Relaxed surfaces of CoCrO3 (R-3)

Miller indices refer to the conventional cell with roughly a = 4.9 Å, c = 13.3 Å. A slab's termination, or an adsorbate's site, needn't be the most stable one. Unless it was free, the lattice is the bulk crystal's, which may come from another functional.

A (0001) slab (6 Co, 6 Cr and 18 O atoms), relaxed in r2SCAN:
30
Lattice="4.8387 0 0 -2.4194 4.1905 0 0 0 27.332" pbc="T T F"
Co 0 0 7.664
O 1.71 0.054 8.075
O 3.937 1.454 8.075
O 1.611 2.683 8.075
Cr 0 2.794 9.073
Cr 2.419 1.397 9.314
O 0.744 1.487 10.366
O -1.504 2.803 10.366
O 0.76 4.091 10.366
Co 0 0 11.298
Co 0 2.794 11.593
O -0.708 1.298 12.526
O 1.649 2.928 12.526
O -0.941 4.155 12.526
Cr 2.419 1.397 13.435
Cr 0 0 13.894
O 3.127 0.098 14.803
O 0.941 1.433 14.803
O 3.19 2.659 14.803
Co 0 2.794 15.735
Co 2.419 1.397 16.031
O -0.76 1.496 16.963
O 1.504 2.784 16.963
O -0.744 4.101 16.963
Cr 0 0 18.015
Cr 0 2.794 18.255
O 0.709 1.343 19.254
O -1.611 2.905 19.254
O 0.902 4.133 19.254
Co 2.419 1.397 19.664

A (10-14) slab (8 Co, 8 Cr and 24 O atoms), relaxed in r2SCAN:
40
Lattice="4.8387 0 0 0 7.1397 0 0 0 24.8023" pbc="T T F"
O 3.308 2.076 7.32
O 4.08 6.581 7.999
O 0.75 3.1 8.075
Cr 4.717 1.243 8.241
Co 0.025 4.865 8.249
Cr 2.348 2.618 8.644
Co 2.459 6.179 8.846
O 3.102 4.388 8.923
O 1.662 0.756 8.978
O 3.872 1.816 9.835
O 0.97 5.401 9.768
O 1.662 2.756 10.612
O 3.137 6.393 10.637
Co 2.408 1.014 10.762
Cr 2.418 4.519 10.834
Co 0.001 2.28 11.415
Cr 0.013 5.9 11.373
O 0.763 0.53 11.58
O 4.132 4.033 11.61
O 3.35 1.5 12.346
O 1.488 5.059 12.456
O 0.706 2.526 13.192
O 4.076 6.028 13.223
Cr 4.826 0.658 13.43
Co 4.838 4.279 13.388
Cr 2.421 2.039 13.968
Co 2.43 5.545 14.04
O 1.701 0.165 14.166
O 3.177 3.802 14.19
O 3.868 1.158 15.034
O 0.967 4.743 14.968
O 3.177 5.802 15.825
O 1.737 2.171 15.88
Co 2.38 0.38 15.957
Cr 2.491 3.941 16.158
Co 4.814 1.694 16.554
Cr 0.122 5.316 16.561
O 4.089 3.458 16.727
O 0.758 7.118 16.804
O 1.53 4.483 17.483

A (01-12) slab (6 Co, 6 Cr and 18 O atoms), relaxed in r2SCAN:
30
Lattice="4.8387 0 0 0 5.25 0 0 0 23.6064" pbc="T T F"
O 3.208 1.241 7.226
O 4.122 3.828 7.174
Co 4.783 2.125 7.625
Cr 2.552 4.72 7.615
O 0.948 0.615 8.186
O 1.502 3.164 8.191
Co 2.424 1.648 8.898
Cr 0.028 4.328 8.93
O 4.065 2.516 9.348
O 3.148 5.176 9.379
O 1.695 1.648 10.685
O 0.775 4.309 10.741
Cr 0.004 2.48 11.104
Co 2.413 5.173 11.14
O 3.899 0.943 11.808
O 3.359 3.657 11.798
Cr 2.415 2.121 12.503
Co 0.007 4.677 12.466
O 1.645 0.292 12.865
O 0.725 2.952 12.922
O 4.11 4.675 14.227
O 3.193 2.085 14.259
Cr 2.392 0.272 14.676
Co 4.835 2.953 14.708
O 0.918 1.437 15.416
O 1.472 3.985 15.42
Co 2.476 2.476 15.981
Cr 4.706 5.13 15.991
O 3.136 0.773 16.433
O 4.05 3.36 16.381

A (01-15) slab (10 Co, 10 Cr and 30 O atoms), relaxed in r2SCAN:
50
Lattice="4.8387 0 0 2.4194 8.2786 0 0 0 25.347" pbc="T T F"
O 4.627 0.011 7.047
O 5.718 3.047 7.512
Cr 4.753 1.505 7.843
Co 4.751 4.645 7.782
O 4.114 6.366 8.014
O 3.128 1.918 8.393
Co 2.393 3.664 8.595
O 6.344 5.353 8.591
Cr 2.48 7.094 8.606
O 0.787 0.605 9.233
O 4.017 4.265 9.43
Cr 4.836 6.121 9.825
O 5.788 7.813 9.813
Co 2.433 1.184 9.963
O 1.691 2.905 10.297
O 3.121 6.665 10.54
Co 4.836 0.124 10.908
O 3.904 1.786 11.008
Cr 4.834 3.488 11.014
O 5.601 5.297 11.448
O 1.643 0.742 11.652
Cr 2.412 2.558 12.134
O 3.358 4.245 12.141
Co 2.42 5.897 12.164
O 6.541 7.641 12.488
O 5.56 3.146 12.862
Co 4.842 4.89 13.186
O 3.904 6.542 13.209
Cr 4.85 8.229 13.215
O 3.2 1.766 13.697
O 1.661 5.49 13.901
O 0.939 0.722 14.341
Cr 2.429 7.299 14.335
Co 4.845 2.384 14.441
O 4.141 4.122 14.809
O 5.571 7.882 15.053
Co 2.41 1.325 15.386
O 1.474 2.974 15.536
Cr 2.427 4.666 15.524
O 3.245 6.522 15.919
O 4.056 1.903 16.116
Cr 4.782 3.693 16.744
O 5.756 5.434 16.758
Co 4.869 7.123 16.753
O 1.714 0.59 16.956
O 3.148 4.42 17.336
Cr 4.928 1.003 17.506
Co 2.511 6.142 17.568
O 6.382 7.739 17.836
O 5.054 2.497 18.302
